Relaxed structures from a DFT study of Al on Ga's site next to interstitial O in Ga2O3 (C2/m)

They can include metastable forms and reference structures, such as a clean host or a free molecule. Learned potentials proposed many of the starting structures, and made any amorphous part.

A periodic cell (AlGa67O103, charge +1, net moment 1 μB), relaxed in HSE06:
171
Lattice="-3.3664 -4.563 -11.2802 -1.3865 -12.168 5.6401 -10.8923 6.084 -5.6401" pbc="T T T"
Ga -13.559 1.509 -15.268
O -13.092 -4.582 -13.463
O -13.104 -1.515 -13.499
O -13.095 1.53 -13.494
Ga -10.173 -3.028 -12.974
Ga -10.194 0.017 -12.941
O -9.244 -4.568 -12.614
O -9.211 -1.507 -12.649
Ga -13.448 -3.024 -12.357
Ga -13.456 -6.101 -12.311
Ga -13.43 0.009 -12.34
O -11.543 -3.016 -11.694
O -5.431 -4.571 -11.626
O -11.545 0.015 -11.647
O -11.544 -6.15 -11.527
O -13.577 -7.658 -10.92
O -7.488 -6.096 -10.904
O -13.571 -4.59 -10.886
O -7.472 -3.043 -10.911
O -13.59 -1.52 -10.927
Al -11.681 -7.796 -10.429
Ga -11.663 -4.415 -10.368
Ga -11.702 1.548 -10.25
Ga -11.703 -10.723 -10.238
Ga -5.585 -6.088 -10.224
Ga -5.585 -3.048 -10.224
Ga -11.709 -1.453 -10.227
O -9.887 -7.609 -9.917
O -3.663 -6.089 -9.916
O -9.815 -4.554 -9.887
O -9.794 -1.505 -9.915
O -9.794 1.535 -9.921
Ga -8.841 -9.123 -9.635
Ga -8.844 -6.102 -9.628
Ga -8.806 -3.026 -9.613
Ga -8.803 0.015 -9.619
O -11.992 -9.174 -9.164
O -12.055 -12.203 -9.071
O -5.907 -7.609 -9.07
O -5.917 -4.568 -9.067
O -12.021 -2.986 -9.097
O -5.902 -1.52 -9.076
O -12.053 0.042 -9.073
O -12.048 3.049 -9.072
O -12.284 -6.84 -8.89
O -12.061 -5.576 -8.712
O -8.362 -9.119 -7.866
O -8.375 -6.078 -7.856
O -8.353 -12.163 -7.845
O -8.323 -3.013 -7.848
O -8.346 0.011 -7.844
Ga -11.611 -9.093 -7.363
Ga -5.458 -13.685 -7.289
Ga -5.457 -10.65 -7.303
Ga -5.431 -7.606 -7.303
Ga -5.431 -4.566 -7.303
Ga -11.597 -3 -7.311
Ga -5.458 -1.523 -7.297
Ga -11.591 0.025 -7.297
Ga -11.596 3.048 -7.291
O -4.464 -12.169 -7.001
O -10.614 -10.614 -7.034
O -4.457 -9.135 -7.008
O -10.571 -7.594 -7.003
O -4.447 -6.085 -7.012
O -4.467 -3.041 -7.003
O -10.6 -1.493 -7.013
O -10.6 1.537 -7.004
O -10.605 4.568 -7.015
O -10.522 -4.461 -6.936
Ga -11.402 -6.014 -6.81
Ga -8.687 -13.683 -6.685
Ga -8.697 -10.639 -6.695
Ga -8.646 -7.612 -6.694
Ga -8.613 -4.53 -6.693
Ga -2.554 -3.037 -6.685
Ga -8.687 -1.503 -6.676
Ga -8.687 1.529 -6.694
O -6.804 -13.691 -6.002
O -6.8 -10.641 -6.011
O -12.932 -9.094 -6.031
O -6.783 -7.599 -6.013
O -6.778 -4.571 -6.008
O -6.794 -1.516 -5.988
O -6.802 1.527 -6.008
O -12.961 -6.075 -5.916
O -8.851 -12.158 -5.28
O -8.841 -9.12 -5.284
O -8.855 -6.084 -5.282
O -2.702 -4.548 -5.283
O -8.826 -3.025 -5.262
O -2.72 -1.511 -5.266
O -8.849 -0.001 -5.269
O -8.852 3.041 -5.285
Ga -6.961 -12.169 -4.598
Ga -6.956 -9.131 -4.596
Ga -13.128 -7.597 -4.55
Ga -6.941 -6.09 -4.604
Ga -6.955 -3.029 -4.577
Ga -6.964 -0.01 -4.591
Ga -6.953 3.022 -4.604
O -5.05 -15.228 -4.287
O -5.035 -12.175 -4.293
O -5.036 -9.121 -4.281
O -11.183 -7.576 -4.29
O -5.03 -6.084 -4.274
O -11.183 -4.589 -4.272
O -5.047 -3.045 -4.259
O -11.181 -1.531 -4.267
O -5.056 -0.002 -4.254
O -11.183 1.508 -4.256
Ga -4.072 -13.71 -3.997
Ga -4.07 -10.645 -3.979
Ga -10.198 -9.11 -3.998
Ga -4.042 -7.604 -3.984
Ga -4.044 -4.561 -3.983
Ga -10.192 -3.053 -3.99
Ga -4.067 -1.52 -3.968
Ga -10.19 -0.012 -3.968
Ga -10.201 3.037 -3.995
Ga -10.154 -6.086 -3.937
O -7.298 -4.572 -3.454
O -7.285 -10.648 -3.441
O -7.293 -7.604 -3.445
O -7.304 -1.521 -3.403
O -7.299 1.514 -3.446
O -3.665 -13.683 -2.205
O -3.619 -10.659 -2.2
O -9.741 -9.117 -2.22
O -3.583 -7.611 -2.21
O -9.713 -6.093 -2.182
O -3.603 -4.562 -2.203
O -9.744 -3.046 -2.204
O -3.612 -1.521 -2.192
O -3.621 1.517 -2.195
Ga -6.846 -10.642 -1.662
Ga -6.834 -7.612 -1.669
Ga -6.808 -4.578 -1.699
Ga -6.854 -1.531 -1.627
O -5.872 -12.164 -1.357
O -5.847 -9.128 -1.375
O -5.84 -6.096 -1.384
O -12 -4.566 -1.378
O -5.858 -3.047 -1.358
Ga -3.929 -6.088 -1.051
Ga -10.1 -4.581 -1.06
Ga -3.973 -12.168 -1.037
Ga -3.933 -9.127 -1.045
Ga -10.082 -7.62 -1.038
Ga -3.938 -3.046 -1.04
Ga -3.949 -0.003 -1.035
O -2.038 -9.138 -0.367
O -8.178 -7.616 -0.367
O -2.046 -6.077 -0.363
O -8.166 -4.557 -0.416
O -2.05 -3.042 -0.358
O -4.105 -10.647 0.373
O -4.086 -7.612 0.357
O -10.232 -6.097 0.355
O -4.112 -4.556 0.368
Ga -2.2 -7.601 1.039
Ga -2.243 -10.639 1.105
Ga -2.212 -4.565 1.051
O -6.422 -6.103 1.343
O -6.429 -9.128 1.371
Ga -5.453 -10.651 1.666
Ga -5.427 -7.613 1.656
O -2.579 -12.164 2.246
O -2.549 -9.113 2.216
O -2.542 -6.088 2.204
Ga -2.105 -12.171 4.011

A periodic cell (AlGa67O103), relaxed in HSE06:
171
Lattice="-3.3664 -4.563 -11.2802 -1.3865 -12.168 5.6401 -10.8923 6.084 -5.6401" pbc="T T T"
Ga -13.562 1.525 -15.261
O -13.073 -4.567 -13.508
O -13.109 -1.504 -13.503
O -13.101 1.533 -13.487
Ga -10.193 -3.041 -12.965
Ga -10.194 -0.012 -12.942
O -9.207 -1.529 -12.652
O -9.242 -4.571 -12.625
Ga -13.469 -3.02 -12.373
Ga -13.44 -6.066 -12.314
Ga -13.447 0.014 -12.333
O -11.55 -3.009 -11.685
O -11.544 0.018 -11.652
O -11.553 -6.126 -11.55
O -5.418 -4.565 -11.63
O -13.664 -4.471 -11.032
O -13.533 -7.619 -10.868
O -7.492 -6.084 -10.907
O -7.474 -3.05 -10.903
O -13.609 -1.478 -10.94
Al -11.671 -7.751 -10.322
Ga -11.727 -4.421 -10.331
Ga -11.701 -10.705 -10.226
Ga -5.586 -6.078 -10.232
Ga -5.568 -3.039 -10.224
Ga -11.713 -1.442 -10.247
Ga -11.7 1.555 -10.244
O -9.822 -7.662 -9.961
O -3.664 -6.077 -9.913
O -9.851 -4.572 -9.885
O -9.791 -1.509 -9.924
O -9.783 1.533 -9.919
Ga -8.805 -9.157 -9.628
Ga -8.87 -6.117 -9.633
Ga -8.832 -3.049 -9.621
Ga -8.798 0.006 -9.626
O -12.054 -12.205 -9.071
O -11.978 -9.178 -9.12
O -5.923 -7.599 -9.089
O -5.911 -4.557 -9.072
O -12.065 -2.922 -9.11
O -5.9 -1.518 -9.072
O -12.045 0.053 -9.078
O -12.045 3.055 -9.071
O -12.621 -5.448 -9.008
O -11.895 -6.659 -8.839
O -8.331 -9.151 -7.856
O -8.395 -6.109 -7.858
O -8.333 -12.186 -7.839
O -8.363 -3.05 -7.849
O -8.356 -0.006 -7.848
Ga -5.448 -13.688 -7.295
Ga -5.447 -10.649 -7.308
Ga -11.585 -9.15 -7.327
Ga -5.458 -7.59 -7.319
Ga -5.453 -4.555 -7.299
Ga -11.622 -3.06 -7.339
Ga -5.461 -1.522 -7.292
Ga -11.584 -0.004 -7.305
Ga -11.59 3.041 -7.295
O -4.48 -9.111 -7.062
Ga -11.491 -6.153 -7.087
O -4.456 -12.171 -7.015
O -10.589 -10.666 -7.02
O -4.467 -6.075 -7.021
O -10.603 -4.572 -7.028
O -4.469 -3.039 -7.002
O -10.617 -1.539 -7.019
O -10.6 1.522 -7.011
O -10.604 4.564 -7.001
O -10.543 -7.699 -6.876
Ga -8.683 -13.697 -6.673
Ga -8.674 -10.663 -6.681
Ga -8.646 -7.639 -6.682
Ga -8.684 -4.571 -6.692
Ga -2.551 -3.031 -6.677
Ga -8.706 -1.528 -6.689
Ga -8.684 1.52 -6.698
O -6.791 -13.701 -5.998
O -6.78 -10.659 -6.003
O -12.928 -9.117 -6.017
O -6.79 -7.599 -6.01
O -12.943 -6.085 -5.962
O -6.805 -4.568 -6.013
O -6.811 -1.53 -5.997
O -6.801 1.519 -6.007
O -8.834 -12.172 -5.274
O -8.813 -9.151 -5.261
O -8.851 -6.079 -5.273
O -2.708 -4.544 -5.281
O -8.857 -3.046 -5.274
O -2.713 -1.517 -5.257
O -8.854 -0.005 -5.288
O -8.852 3.041 -5.285
Ga -6.931 -12.17 -4.59
Ga -6.936 -9.137 -4.581
Ga -13.109 -7.591 -4.566
Ga -6.957 -6.081 -4.599
Ga -6.971 -3.039 -4.59
Ga -6.971 -0.014 -4.595
Ga -6.957 3.02 -4.604
O -5.032 -15.2 -4.268
O -5.01 -12.172 -4.283
O -5.028 -9.123 -4.285
O -5.046 -6.076 -4.276
O -11.18 -4.566 -4.267
O -5.056 -3.042 -4.269
O -11.182 -1.522 -4.275
O -11.184 1.522 -4.277
O -11.184 -7.589 -4.235
O -5.062 -0.009 -4.247
Ga -4.023 -13.688 -3.968
Ga -4.016 -10.65 -3.983
Ga -10.183 -9.113 -3.992
Ga -4.051 -7.598 -3.992
Ga -10.177 -6.077 -3.956
Ga -4.055 -4.557 -3.987
Ga -10.196 -3.04 -3.972
Ga -4.066 -1.525 -3.971
Ga -10.194 -0.001 -3.991
Ga -10.201 3.049 -3.997
O -7.267 -10.656 -3.428
O -7.292 -7.601 -3.442
O -7.306 -4.563 -3.441
O -7.316 -1.526 -3.416
O -7.305 1.51 -3.446
O -3.622 -13.676 -2.182
O -3.765 -10.603 -2.165
O -9.732 -9.121 -2.21
O -3.612 -7.59 -2.209
O -9.72 -6.077 -2.187
O -3.605 -4.551 -2.21
O -9.743 -3.034 -2.188
O -3.604 -1.517 -2.196
O -3.609 1.508 -2.187
Ga -6.822 -10.64 -1.651
Ga -6.852 -7.586 -1.664
Ga -6.828 -4.554 -1.675
Ga -6.872 -1.523 -1.633
O -5.853 -6.073 -1.374
O -11.985 -4.561 -1.358
O -5.854 -3.031 -1.381
O -5.873 -12.176 -1.332
O -5.884 -9.097 -1.334
Ga -3.933 -6.073 -1.057
Ga -3.956 -12.151 -1.038
Ga -3.965 -9.098 -1.03
Ga -10.08 -7.609 -1.044
Ga -10.077 -4.562 -1.034
Ga -3.941 -3.037 -1.045
Ga -3.95 -0.006 -1.029
O -2.051 -9.14 -0.376
O -8.19 -7.6 -0.36
O -2.042 -6.084 -0.373
O -8.168 -4.533 -0.371
O -2.049 -3.037 -0.366
O -4.101 -10.653 0.395
O -4.091 -7.611 0.364
O -10.231 -6.084 0.367
O -4.094 -4.569 0.355
Ga -2.198 -7.606 1.034
Ga -2.206 -4.564 1.043
Ga -2.217 -10.64 1.064
O -6.433 -9.143 1.387
O -6.415 -6.121 1.358
Ga -5.449 -10.665 1.677
Ga -5.428 -7.633 1.668
O -2.549 -12.157 2.231
O -2.536 -9.119 2.209
O -2.54 -6.089 2.195
Ga -2.089 -12.166 4.002

A periodic cell (AlGa67O103, charge -2), relaxed in HSE06:
171
Lattice="-3.3664 -4.563 -11.2802 -1.3865 -12.168 5.6401 -10.8923 6.084 -5.6401" pbc="T T T"
Ga -13.51 1.522 -15.253
O -13.134 -4.531 -13.509
O -13.123 -1.508 -13.495
O -13.123 1.538 -13.451
Ga -10.166 -3.017 -12.967
Ga -10.198 0.045 -12.98
O -9.176 -4.537 -12.687
O -9.2 -1.487 -12.669
Ga -13.375 -6.075 -12.317
Ga -13.453 -3.033 -12.338
Ga -13.465 -0.003 -12.32
O -11.536 -5.931 -11.759
O -11.529 -2.972 -11.69
O -11.554 0.004 -11.662
O -5.379 -4.544 -11.61
O -13.503 -7.61 -10.905
O -7.475 -6.082 -10.88
O -13.588 -4.505 -10.934
O -7.388 -2.99 -10.903
O -13.609 -1.507 -10.927
Ga -11.614 -4.461 -10.365
Ga -11.685 -1.483 -10.253
Ga -5.581 -6.074 -10.212
Ga -5.457 -3.009 -10.207
Ga -11.718 1.531 -10.236
O -9.691 -4.479 -10.019
Ga -11.833 -7.633 -9.905
O -9.855 -7.624 -9.948
O -3.659 -6.062 -9.895
O -9.759 -1.498 -9.923
O -9.807 1.519 -9.888
Ga -8.917 -9.171 -9.64
Ga -8.902 -6.083 -9.632
Ga -8.735 -2.997 -9.619
Ga -8.783 0.022 -9.629
O -11.761 -9.422 -9.211
O -11.737 -5.854 -9.196
O -11.997 -12.165 -9.133
O -5.913 -7.605 -9.067
O -5.892 -4.54 -9.078
O -12.01 -2.989 -9.11
O -12.039 0.009 -9.078
O -5.814 -1.507 -9.038
O -12.062 3.026 -9.04
O -13.006 -7.625 -8.255
O -8.393 -9.149 -7.874
O -8.395 -6.099 -7.866
O -8.365 -12.156 -7.842
O -8.372 -3.066 -7.832
O -8.35 0.008 -7.848
Ga -11.803 -9.06 -7.402
Ga -11.8 -6.187 -7.387
Ga -5.382 -13.692 -7.277
Ga -5.436 -10.667 -7.296
Ga -5.484 -7.628 -7.291
Ga -5.547 -4.626 -7.288
Ga -11.575 -3.081 -7.328
Ga -5.221 -1.512 -7.286
Ga -11.585 -0.028 -7.303
Ga -11.615 3.026 -7.274
O -4.414 -12.163 -7.006
O -10.672 -10.587 -6.973
O -4.478 -9.129 -7.013
O -10.656 -7.626 -7.015
O -4.496 -6.113 -7.011
O -10.689 -4.638 -6.983
O -10.593 -1.543 -7.017
O -10.618 1.506 -6.998
O -10.619 4.541 -6.987
O -4.6 -3.182 -6.795
Ga -8.66 -13.668 -6.662
Ga -8.754 -10.637 -6.684
Ga -8.776 -7.624 -6.72
Ga -8.789 -4.602 -6.692
Ga -8.652 -1.529 -6.699
Ga -8.713 1.522 -6.687
Ga -2.67 -3.081 -6.575
O -6.74 -13.666 -5.993
O -6.782 -10.656 -6.005
O -13.035 -9.151 -5.955
O -6.841 -7.627 -6.019
O -13.03 -6.073 -5.951
O -6.884 -4.621 -6.003
O -6.76 -1.523 -6.023
O -6.846 1.565 -5.998
O -8.816 -12.161 -5.269
O -8.862 -9.142 -5.276
O -8.899 -6.118 -5.278
O -8.868 -3.046 -5.289
O -8.856 -0.002 -5.291
O -8.873 3.046 -5.278
O -2.748 -4.603 -5.231
O -2.756 -1.524 -5.13
Ga -6.857 -12.174 -4.585
Ga -6.96 -9.129 -4.622
Ga -13.152 -7.607 -4.556
Ga -7.008 -6.092 -4.608
Ga -6.969 -3.043 -4.635
Ga -6.954 -0.02 -4.628
Ga -6.97 3.024 -4.589
O -5.038 -9.127 -4.267
O -11.233 -7.618 -4.272
O -5.074 -6.095 -4.277
O -11.194 -4.55 -4.252
O -11.174 -1.521 -4.276
O -11.199 1.528 -4.28
O -4.92 -15.17 -4.236
O -4.924 -12.201 -4.242
O -5.084 -3.054 -4.168
O -5.069 -0.01 -4.173
Ga -4.018 -10.639 -3.98
Ga -10.221 -9.119 -3.997
Ga -4.058 -7.6 -3.989
Ga -10.247 -6.096 -3.996
Ga -10.186 -3.041 -3.972
Ga -10.2 0.01 -3.996
Ga -10.219 3.052 -3.987
Ga -4.095 -4.578 -3.944
Ga -4.101 -1.536 -3.875
Ga -3.825 -13.686 -3.742
O -7.319 -4.562 -3.459
O -7.311 -1.525 -3.465
O -7.265 -10.645 -3.45
O -7.312 -7.614 -3.448
O -7.308 1.507 -3.445
O -3.603 -10.663 -2.18
O -9.754 -9.131 -2.216
O -3.581 -7.6 -2.217
O -9.792 -6.118 -2.227
O -3.587 -4.554 -2.182
O -9.719 -3.048 -2.204
O -3.569 1.536 -2.176
O -3.579 -1.517 -2.129
O -4.43 -13.685 -1.975
Ga -6.903 -10.565 -1.661
Ga -6.825 -7.566 -1.681
Ga -6.842 -4.552 -1.687
Ga -6.825 -1.493 -1.698
O -5.847 -9.084 -1.38
O -5.809 -6.066 -1.446
O -5.858 -3.029 -1.376
O -11.943 -4.572 -1.339
O -5.974 -12.015 -1.156
Ga -3.926 -9.116 -1.052
Ga -10.088 -7.612 -1.048
Ga -3.927 -6.081 -1.041
Ga -10.008 -4.577 -1.029
Ga -3.958 -3.042 -0.995
Ga -3.917 0.023 -0.993
Ga -4.047 -12.126 -0.935
O -8.168 -4.768 -0.452
O -2.038 -9.125 -0.374
O -8.169 -7.612 -0.385
O -2.042 -6.086 -0.364
O -2.055 -3.047 -0.331
O -4.11 -10.614 0.411
O -4.071 -7.625 0.359
O -10.182 -6.141 0.379
O -4.124 -4.57 0.384
Al -8.268 -6.183 0.909
Ga -2.188 -7.618 1.041
Ga -2.206 -10.647 1.056
Ga -2.231 -4.566 1.062
O -6.397 -6.184 1.231
O -6.429 -9.158 1.37
Ga -5.452 -10.666 1.702
Ga -5.419 -7.651 1.654
O -2.533 -12.152 2.249
O -2.514 -9.121 2.229
O -2.53 -6.099 2.207
Ga -2.056 -12.164 4.01

A periodic cell (AlGa67O103, charge -2), relaxed in HSE06:
171
Lattice="-3.3664 -4.563 -11.2802 -1.3865 -12.168 5.6401 -10.8923 6.084 -5.6401" pbc="T T T"
Ga -13.517 1.507 -15.26
O -13.139 -4.529 -13.515
O -13.127 -1.508 -13.497
O -13.121 1.535 -13.466
Ga -10.168 -3.019 -12.964
Ga -10.195 0.048 -12.981
O -9.181 -4.543 -12.691
O -9.201 -1.489 -12.669
Ga -13.375 -6.063 -12.316
Ga -13.455 -3.03 -12.341
Ga -13.458 0.002 -12.32
O -11.549 -5.92 -11.761
O -11.533 -2.975 -11.69
O -11.551 0 -11.666
O -5.399 -4.563 -11.622
O -7.484 -6.093 -10.89
O -13.601 -4.508 -10.943
O -7.406 -2.999 -10.91
O -13.61 -1.508 -10.929
O -13.525 -7.617 -10.827
Ga -11.616 -4.463 -10.364
Ga -11.687 -1.481 -10.255
Ga -5.592 -6.084 -10.215
Ga -5.513 -3.031 -10.223
Ga -11.718 1.537 -10.23
O -9.691 -4.487 -10.014
O -9.875 -7.622 -9.905
O -3.668 -6.074 -9.896
O -9.762 -1.499 -9.921
O -9.803 1.521 -9.877
Ga -11.869 -7.635 -9.786
Ga -8.92 -9.168 -9.636
Ga -8.897 -6.087 -9.625
Ga -8.744 -3.001 -9.613
Ga -8.788 0.02 -9.625
O -11.776 -9.454 -9.188
O -11.772 -5.821 -9.174
O -11.995 -12.176 -9.131
O -5.915 -7.611 -9.067
O -5.911 -4.553 -9.076
O -12.009 -2.983 -9.111
O -5.829 -1.515 -9.052
O -12.043 0.012 -9.08
O -12.079 3.032 -9.03
O -12.794 -7.629 -8.072
O -8.357 -9.159 -7.88
O -8.353 -6.084 -7.867
O -8.358 -12.164 -7.845
O -8.365 -3.057 -7.827
O -8.348 0 -7.845
Ga -11.725 -9.049 -7.355
Ga -5.435 -10.672 -7.296
Ga -5.471 -7.623 -7.295
Ga -11.724 -6.203 -7.344
Ga -5.524 -4.608 -7.29
Ga -11.573 -3.091 -7.332
Ga -5.305 -1.517 -7.282
Ga -11.588 -0.028 -7.305
Ga -11.615 3.024 -7.271
O -4.414 -12.175 -7.006
O -10.643 -10.601 -6.959
O -4.479 -9.131 -7.014
O -4.49 -6.104 -7.013
O -10.658 -4.63 -6.971
O -10.599 -1.544 -7.015
O -10.617 1.503 -6.999
O -10.618 4.537 -6.977
O -10.544 -7.625 -6.927
O -4.563 -3.142 -6.854
Ga -8.666 -13.677 -6.678
Ga -8.731 -10.636 -6.689
Ga -8.7 -7.622 -6.72
Ga -8.761 -4.598 -6.684
Ga -8.671 -1.53 -6.689
Ga -8.707 1.517 -6.689
Ga -2.62 -3.066 -6.616
O -6.755 -13.678 -6.006
O -6.786 -10.658 -6.01
O -6.822 -7.622 -6.014
O -6.855 -4.598 -5.996
O -6.774 -1.522 -6.019
O -6.831 1.545 -5.997
O -13.008 -9.174 -5.923
O -13 -6.054 -5.92
O -8.821 -12.17 -5.268
O -8.835 -9.158 -5.259
O -8.862 -6.091 -5.258
O -8.862 -3.041 -5.273
O -8.857 -0.005 -5.288
O -8.868 3.034 -5.277
O -2.747 -4.6 -5.248
O -2.744 -1.525 -5.183
Ga -6.91 -12.168 -4.597
Ga -6.959 -9.134 -4.604
Ga -13.139 -7.611 -4.556
Ga -6.994 -6.083 -4.589
Ga -6.966 -3.046 -4.621
Ga -6.956 -0.018 -4.617
Ga -6.963 3.019 -4.59
O -4.986 -15.219 -4.282
O -4.988 -12.165 -4.29
O -5.04 -9.125 -4.266
O -5.067 -6.095 -4.276
O -11.172 -1.531 -4.271
O -11.204 1.524 -4.284
O -11.224 -7.621 -4.246
O -11.186 -4.556 -4.235
O -5.072 -3.053 -4.197
O -5.061 -0.014 -4.203
Ga -4.022 -10.637 -3.988
Ga -10.205 -9.123 -3.997
Ga -4.055 -7.602 -3.987
Ga -10.229 -6.1 -3.999
Ga -4.084 -4.577 -3.954
Ga -10.18 -3.048 -3.955
Ga -10.208 0.007 -4
Ga -10.219 3.044 -3.99
Ga -4 -13.691 -3.88
Ga -4.085 -1.537 -3.91
O -7.304 -1.527 -3.46
O -7.275 -10.65 -3.438
O -7.303 -7.614 -3.44
O -7.306 -4.556 -3.443
O -7.304 1.505 -3.443
O -3.603 -10.667 -2.195
O -9.746 -9.137 -2.212
O -3.583 -7.608 -2.215
O -9.787 -6.126 -2.225
O -3.594 -4.56 -2.187
O -9.726 -3.052 -2.175
O -3.593 -1.528 -2.153
O -3.578 1.525 -2.187
O -4.281 -13.689 -2.073
Ga -6.88 -10.594 -1.654
Ga -6.824 -7.581 -1.672
Ga -6.844 -4.562 -1.667
Ga -6.831 -1.5 -1.688
O -5.844 -9.101 -1.377
O -5.811 -6.077 -1.439
O -5.865 -3.035 -1.362
O -11.943 -4.574 -1.335
O -5.937 -12.066 -1.21
Ga -3.921 -9.128 -1.05
Ga -3.998 -12.149 -0.975
Ga -10.086 -7.621 -1.05
Ga -3.929 -6.088 -1.041
Ga -10.005 -4.597 -1.024
Ga -3.961 -3.049 -1.005
Ga -3.925 0.006 -1.014
O -2.034 -9.129 -0.378
O -8.169 -7.623 -0.378
O -2.043 -6.09 -0.366
O -8.178 -4.787 -0.447
O -2.061 -3.053 -0.334
O -4.109 -10.623 0.392
O -4.069 -7.631 0.358
O -10.192 -6.148 0.377
O -4.129 -4.575 0.383
Al -8.268 -6.187 0.917
Ga -2.185 -7.627 1.034
Ga -2.202 -10.66 1.057
Ga -2.238 -4.572 1.062
O -6.395 -6.185 1.235
O -6.424 -9.161 1.368
Ga -5.444 -10.671 1.685
Ga -5.415 -7.652 1.653
O -2.517 -9.131 2.22
O -2.522 -6.109 2.206
O -2.547 -12.162 2.258
Ga -2.058 -12.17 4.015
Ga -2.026 -9.137 3.993

A periodic cell (AlGa67O103, charge +1, net moment 1 μB), relaxed in DD-r2SCAN (26.5% exact exchange):
171
Lattice="-3.3153 -4.5262 -11.2031 -1.3831 -12.0698 5.6015 -10.7797 6.0349 -5.6015" pbc="T T T"
Ga -13.4 1.494 -15.164
O -12.936 -4.548 -13.37
O -12.95 -1.505 -13.408
O -12.941 1.515 -13.403
Ga -10.06 -3.005 -12.886
Ga -10.08 0.014 -12.855
O -9.1 -1.497 -12.566
O -9.133 -4.534 -12.53
Ga -13.297 -3.002 -12.271
Ga -13.28 0.007 -12.256
Ga -13.306 -6.054 -12.225
O -11.411 -2.992 -11.61
O -11.413 0.013 -11.566
O -5.358 -4.537 -11.546
O -11.414 -6.1 -11.443
O -13.445 -1.51 -10.856
O -13.433 -7.597 -10.847
O -7.401 -6.05 -10.834
O -13.427 -4.554 -10.815
O -7.385 -3.022 -10.841
Al -11.555 -7.737 -10.353
Ga -11.536 -4.383 -10.296
Ga -11.577 -10.639 -10.171
Ga -5.516 -6.042 -10.156
Ga -5.517 -3.026 -10.157
Ga -11.581 -1.445 -10.161
Ga -11.576 1.533 -10.181
O -9.687 1.519 -9.851
O -9.777 -7.55 -9.843
O -3.613 -6.043 -9.846
O -9.705 -4.52 -9.817
O -9.686 -1.496 -9.846
Ga -8.735 -9.053 -9.569
Ga -8.737 -6.055 -9.561
Ga -8.698 0.012 -9.553
Ga -8.7 -3.004 -9.546
O -11.873 -9.105 -9.098
O -11.934 -12.107 -9.01
O -5.843 -7.551 -9.008
O -5.854 -4.534 -9.006
O -11.899 -2.963 -9.035
O -5.839 -1.51 -9.014
O -11.931 0.039 -9.012
O -11.926 3.021 -9.011
O -12.154 -6.78 -8.822
O -11.938 -5.522 -8.653
O -8.252 -12.068 -7.793
O -8.259 -9.049 -7.812
O -8.273 -6.031 -7.802
O -8.221 -2.99 -7.794
O -8.246 0.008 -7.791
Ga -5.398 -10.567 -7.254
Ga -11.493 -9.024 -7.312
Ga -5.371 -7.548 -7.254
Ga -5.373 -4.532 -7.255
Ga -11.479 -2.979 -7.263
Ga -5.399 -13.578 -7.241
Ga -5.4 -1.513 -7.248
Ga -11.474 0.021 -7.249
Ga -11.48 3.021 -7.243
O -4.407 -12.074 -6.956
O -10.498 -10.532 -6.988
O -4.4 -9.065 -6.963
O -10.455 -7.538 -6.959
O -4.391 -6.039 -6.967
O -4.411 -3.019 -6.958
O -10.485 -1.484 -6.968
O -10.486 1.522 -6.959
O -10.491 4.528 -6.971
O -10.407 -4.425 -6.891
Ga -11.281 -5.968 -6.771
Ga -8.592 -13.575 -6.64
Ga -8.601 -10.557 -6.649
Ga -8.55 -7.554 -6.649
Ga -8.518 -4.496 -6.647
Ga -2.518 -3.015 -6.64
Ga -8.592 -1.494 -6.63
Ga -8.592 1.513 -6.648
O -6.726 -13.584 -5.958
O -6.723 -10.558 -5.966
O -12.797 -9.023 -5.987
O -6.706 -7.54 -5.969
O -6.701 -4.537 -5.963
O -6.725 1.511 -5.963
O -12.827 -6.029 -5.881
O -6.716 -1.506 -5.943
O -8.751 -9.049 -5.252
O -8.765 -6.037 -5.251
O -2.669 -4.514 -5.252
O -8.762 3.013 -5.253
O -8.761 -12.063 -5.248
O -8.736 -3.003 -5.229
O -2.688 -1.503 -5.235
O -8.759 -0.003 -5.237
Ga -6.89 -12.073 -4.568
Ga -6.884 -9.059 -4.565
Ga -6.869 -6.043 -4.574
Ga -6.891 -0.012 -4.56
Ga -6.882 2.995 -4.573
Ga -12.997 -7.539 -4.523
Ga -6.883 -3.007 -4.547
O -4.999 -15.11 -4.258
O -4.983 -12.079 -4.263
O -4.985 -9.048 -4.251
O -11.072 -7.517 -4.26
O -4.977 -6.037 -4.242
O -11.071 -4.555 -4.242
O -4.993 -3.023 -4.227
O -11.07 -1.521 -4.235
O -5.003 -0.005 -4.222
O -11.072 1.492 -4.224
Ga -4.026 -13.603 -3.971
Ga -4.023 -10.56 -3.954
Ga -10.09 -9.039 -3.971
Ga -3.991 -7.544 -3.957
Ga -3.993 -4.527 -3.956
Ga -10.084 -3.031 -3.961
Ga -10.093 3.009 -3.967
Ga -10.045 -6.04 -3.91
Ga -4.017 -1.511 -3.942
Ga -10.081 -0.015 -3.94
O -7.218 -10.564 -3.417
O -7.227 -7.545 -3.422
O -7.233 -4.538 -3.43
O -7.236 -1.511 -3.379
O -7.233 1.499 -3.422
O -3.621 -13.576 -2.194
O -3.576 -10.575 -2.188
O -9.638 -9.047 -2.206
O -3.536 -7.553 -2.195
O -9.61 -6.048 -2.168
O -3.558 -4.528 -2.189
O -9.64 -3.025 -2.188
O -3.568 -1.512 -2.178
O -3.574 1.501 -2.182
Ga -6.783 -10.56 -1.651
Ga -6.773 -7.553 -1.659
Ga -6.746 -4.545 -1.688
Ga -6.794 -1.521 -1.616
O -5.812 -12.069 -1.351
O -5.788 -9.057 -1.369
O -5.78 -6.05 -1.378
O -11.882 -4.532 -1.373
O -5.801 -3.025 -1.35
Ga -10 -4.548 -1.052
Ga -3.929 -12.072 -1.032
Ga -3.893 -9.057 -1.038
Ga -9.983 -7.563 -1.032
Ga -3.889 -6.042 -1.043
Ga -3.899 -3.024 -1.033
Ga -3.909 -0.006 -1.029
O -2.015 -9.068 -0.362
O -8.098 -7.558 -0.362
O -2.023 -6.031 -0.358
O -8.087 -4.528 -0.408
O -2.028 -3.02 -0.353
O -10.139 -6.051 0.348
O -4.069 -10.563 0.365
O -4.05 -7.553 0.351
O -4.075 -4.522 0.361
Ga -2.182 -7.543 1.031
Ga -2.194 -4.531 1.043
Ga -2.223 -10.555 1.093
O -6.366 -6.056 1.337
O -6.372 -9.057 1.363
Ga -5.374 -7.554 1.644
Ga -5.399 -10.568 1.653
O -2.563 -12.068 2.226
O -2.536 -9.042 2.199
O -2.529 -6.042 2.188
Ga -2.096 -12.075 3.98
